Relaxed surfaces of PbTi2O6 (Pbcn)

Miller indices refer to the conventional cell with roughly a = 14.1 Å, b = 5.6 Å, c = 5.1 Å. A slab's termination, or an adsorbate's site, needn't be the most stable one. Unless it was free, the lattice is the bulk crystal's, which may come from another functional.

A (211) slab (96 O, 16 Pb and 32 Ti atoms), relaxed in r2SCAN:
144
Lattice="7.6031 0 0 -0.8554 16.0023 0 0 0 27.9852" pbc="T T F"
O 5.462 0.813 7.084
Pb 4.003 2.558 7.25
O 3.371 14.321 7.457
O 2.851 9.008 7.656
O 3.922 11.662 7.705
O 0.67 13.875 7.966
O 2.714 0.894 8.081
Ti 4.7 15.45 8.102
Ti 2.667 12.794 8.171
O 2.213 4.201 8.301
O 2.843 5.459 8.333
O 1.07 11.511 8.262
O 7.122 8.415 8.408
Ti 0.772 15.599 8.59
O 7.516 0.174 8.746
Pb 4.515 9.82 8.656
Pb 1.267 9.459 8.937
Ti -0.454 12.575 8.922
O 0.135 5.626 9.015
O 5.613 13.754 9.085
O 4.746 7.754 9.28
O 6.203 10.997 9.306
O 7.032 3.054 9.449
Ti 6.557 6.944 9.383
O 4.372 2.791 9.495
Ti 0.946 4.169 9.756
O 5.212 5.423 9.821
Ti 3.415 6.396 9.846
O 4.064 15.793 9.812
O 2.889 13.27 9.971
O 2.028 7.71 10.154
O 3.128 10.421 10.214
O 1.615 2.245 10.434
O 1.192 15.425 10.434
Ti 5.649 3.779 10.515
Pb 3.498 1.207 10.557
O 0.1 12.71 10.627
Pb 7.525 1.045 10.764
O 2.438 4.959 10.799
Ti 4.718 13.992 10.775
O 0.47 9.929 10.993
O 6.972 7.351 11.106
Ti 6.733 11.074 11.427
O 7.329 4.392 11.491
O 4.971 12.306 11.464
Ti 1.707 13.741 11.453
O 5.828 1.938 11.564
O 6.027 15.096 11.565
O 5.336 9.821 11.665
O 3.883 6.683 11.829
Ti 3.602 10.871 11.882
Pb 1.279 8.079 12.12
O 3.27 14.57 12.111
O 4.572 3.899 12.261
O 2.182 12.079 12.397
Pb 5.503 7.882 12.543
Ti 3.148 5.062 12.619
O 3.505 1.365 12.659
O 2.891 9.317 12.728
O 0.799 1.003 12.933
O 1.414 6.129 12.988
O 0.783 14.056 13.071
O 1.841 3.648 13.21
Ti 0.081 4.776 13.223
O -0.549 11.588 13.194
Ti 5.251 2.294 13.388
O 6.274 6.014 13.522
O -0.221 8.672 13.537
Pb 6.709 15.214 13.726
O 5.725 0.513 13.94
Ti 2.133 1.953 13.852
O 6.682 3.227 14.026
O 4.295 10.992 13.959
O 5.252 13.705 14.045
Ti 1.241 12.265 14.133
Pb 3.413 15.007 14.259
O 3.595 5.547 14.449
O 4.703 8.205 14.463
Ti 5.726 11.925 14.597
O 3.922 2.631 14.791
Ti 3.292 9.443 14.763
O 1.533 10.571 14.775
O 2.591 0.163 14.914
O 1.959 8.09 14.997
O 2.574 13.216 15.052
O 0.483 4.902 15.258
O -0.131 12.854 15.326
Pb 5.474 6.336 15.443
Ti 0.226 9.157 15.366
O 1.192 2.14 15.588
O 6.405 10.32 15.724
Pb 2.095 6.14 15.865
O -0.752 15.651 15.874
Ti 7.375 3.348 16.103
O 7.094 7.536 16.156
O 5.641 4.398 16.32
O 5.149 12.281 16.421
O 4.095 15.125 16.42
Ti 1.667 0.478 16.532
O 6.006 1.913 16.522
O 3.648 9.827 16.494
Ti 4.244 3.145 16.558
O 4.005 6.868 16.879
O 2.904 4.29 16.992
Ti 6.259 0.227 17.21
O 0.936 9.26 17.186
Pb 3.452 13.173 17.221
O 3.274 1.509 17.358
Pb -0.124 13.012 17.428
Ti 5.328 10.44 17.471
O 1.759 11.974 17.551
O 1.326 14.796 17.551
O 0.246 3.798 17.772
O 1.346 6.509 17.831
O 0.484 0.949 18.014
Ti -0.042 7.823 18.139
O 5.765 8.796 18.164
Ti 2.428 10.05 18.229
O 6.058 14.428 18.173
O 3.945 11.165 18.537
O 6.605 11.428 18.49
Ti 4.419 7.275 18.602
O 4.774 3.222 18.679
O 6.231 6.465 18.705
O 5.364 0.465 18.9
Pb 2.107 4.76 19.049
O 3.238 8.593 18.97
Ti 3.828 1.644 19.064
O 3.461 14.045 19.239
Pb 6.462 4.399 19.329
Ti 1.746 14.622 19.395
O 3.855 5.804 19.577
O 2.304 2.708 19.723
O 0.531 8.76 19.653
O 1.161 10.017 19.685
Ti 0.706 1.425 19.814
O 0.66 13.325 19.904
Ti 5.421 14.771 19.883
O 2.704 0.344 20.019
O 7.055 2.557 20.28
O 0.523 5.211 20.329
O 6.751 15.9 20.528
Pb 6.974 11.661 20.735
O 5.515 13.405 20.902

A (312) slab (120 O, 20 Pb and 40 Ti atoms), relaxed in r2SCAN:
180
Lattice="12.4207 0 0 -3.1125 15.72 0 0 0 26.9369" pbc="T T F"
O 1.244 2.827 7.677
O 11.287 4.543 7.937
O 2.389 0.077 8.118
O 6.136 9.723 8.468
O 6.198 12.504 8.492
O 4.067 2.861 8.595
Pb 2.81 14.059 8.647
O 1.116 0.23 8.686
Ti 2.484 1.891 8.714
O -0.688 7.746 8.663
O 5.126 15.325 8.728
Ti 0.193 3.686 8.89
Pb 10.402 6.14 8.919
O -1.81 10.332 9.035
O 3.839 7.013 9.17
O 9.156 2.141 9.324
O 8.604 5.026 9.306
Ti 5.211 11.181 9.277
Ti 7.571 9.104 9.363
O 3.433 10.51 9.404
O 8.963 7.792 9.473
O -1.209 12.873 9.589
Pb 6.698 14.203 9.636
Ti 7.644 1.069 9.711
Ti -0.509 9.223 9.735
O 5.901 0.256 9.812
O 0.64 5.265 9.755
Ti 9.808 11.711 9.933
O 8.693 13.378 9.865
Ti 5.042 3.55 9.955
O 4.15 12.925 10.012
O 1.613 2.817 10.059
O 6.714 2.849 10.055
O 5.877 5.213 10.136
O 1.369 8.641 10.085
O 10.973 0.303 10.216
Pb 2.028 6.703 10.151
O 8.136 10.593 10.161
O 0.655 10.894 10.365
O 11.523 3.282 10.524
O 1.327 13.698 10.479
O 3.049 0.899 10.671
Ti 7.753 4.49 10.715
Pb -2.545 15.054 10.652
Ti 10.149 1.966 10.792
Ti 2.466 10.085 10.845
Pb 5.059 7.068 10.881
O 6.706 8.52 10.854
Ti -0.017 12.543 10.946
O 10.681 5.914 11.028
O 5.633 11.127 11.059
O 8.461 0.771 11.284
O -1.165 8.66 11.336
O 4.077 3.229 11.455
O 3.752 8.754 11.612
O -1.981 11.463 11.613
Pb 1.539 15.542 11.569
O 8.972 3.461 11.75
O 3.271 5.918 11.671
Pb 9.358 7.557 11.72
O 6.123 13.733 11.654
Ti 2.209 2.282 11.8
Ti -0.377 4.777 11.763
Ti 4.34 12.857 11.804
O 7.834 6.076 11.855
O -1.07 14.092 11.889
O 0.756 1.113 11.974
Ti 7.028 10.306 12.002
O 2.972 11.503 12.078
O 0.718 6.415 12.221
O 3.498 14.414 12.283
O 1.395 3.982 12.352
O 8.685 9.397 12.541
O 5.802 1.383 12.558
O 8.527 14.556 12.695
O 10.408 1.737 12.816
O 6.314 4.184 12.773
O 1.498 9.627 12.778
O 7.869 11.774 12.763
O 0.373 12.297 12.91
O 5.475 6.894 12.979
Pb 7.667 0.337 13.217
Ti 4.977 2.938 13.209
Pb 0.022 8.188 13.204
O 11.292 4.308 13.302
Ti 2.399 5.403 13.265
Ti 9.731 10.985 13.321
Ti 7.137 13.526 13.297
O 3.195 1.88 13.395
O 6.058 9.615 13.403
O 10.493 7.126 13.534
O 0.935 14.86 13.542
Ti 9.414 3.215 13.64
Ti 6.82 5.755 13.616
O 5.259 12.432 13.635
Pb 11.997 0.684 13.72
Pb 4.109 8.552 13.733
Ti 1.731 11.337 13.672
Ti -0.847 13.803 13.728
O 3.757 4.443 14.027
O -1.344 9.846 13.958
O 6.143 15.003 14.121
O 8.024 2.185 14.242
O 8.682 4.966 14.174
O 2.632 7.113 14.158
O -2.184 12.556 14.164
O 7.866 7.343 14.396
O -1.672 15.357 14.379
O 2.736 12.759 14.584
O 0.632 2.326 14.654
O 3.412 10.325 14.716
O 1.158 5.237 14.859
Ti 9.523 6.434 14.935
O 5.201 2.649 15.048
O 3.375 15.627 14.963
Ti -0.21 3.883 15.133
O 8.717 10.665 15.082
Ti 1.921 14.458 15.137
Pb 7.193 9.184 15.217
Ti 4.507 11.963 15.174
O 7.579 13.279 15.187
O 10.428 3.008 15.283
O 6.111 5.277 15.324
O 0.378 7.987 15.325
O 0.859 10.822 15.266
Pb 2.592 1.198 15.368
O 0.053 13.511 15.482
O 5.295 8.08 15.601
O 11.202 0.25 15.652
O 10.918 5.613 15.878
O 5.87 10.826 15.908
Ti 4.148 4.197 15.991
Ti 1.664 6.655 16.092
O 9.845 8.22 16.083
Pb -0.929 9.672 16.055
Ti 6.402 14.774 16.145
Ti 8.798 12.25 16.222
O 4.194 0.122 16.266
Pb 6.676 1.687 16.285
O 5.028 13.458 16.413
O 2.803 3.042 16.458
O 3.475 5.847 16.572
O 8.691 0.717 16.721
O 8.415 6.147 16.776
Pb 2.102 10.038 16.785
O -1.746 11.528 16.801
O -0.02 3.815 16.925
O 2.761 8.1 16.851
O -2.583 13.891 16.882
O 2.517 13.924 16.878
Ti 6.744 5.029 17.004
Ti -0.911 13.19 16.982
O 1.342 0.764 17.125
O 7.858 3.362 17.072
Ti 4.64 7.517 17.202
O 3.491 11.475 17.182
Ti 8.907 15.671 17.226
Pb 9.853 2.537 17.301
O 5.34 3.867 17.347
O 0.697 6.23 17.533
O 7.588 8.949 17.464
Ti 8.98 7.636 17.574
O 7.947 11.714 17.631
O 7.395 14.599 17.613
Ti -1.08 5.559 17.66
O 0.291 9.727 17.767
O 5.941 6.408 17.902
Pb 6.149 10.601 18.018
Ti 3.938 13.054 18.047
O 11.425 1.416 18.209
Ti 1.646 14.85 18.223
O 6.126 0.79 18.251
Pb 1.32 2.681 18.29
O 4.819 8.994 18.274
O 0.063 13.879 18.342
O 10.353 4.236 18.445
O 10.416 7.017 18.469
O 4.854 0.944 18.819
O 5.264 12.198 19
O 2.887 13.914 19.26
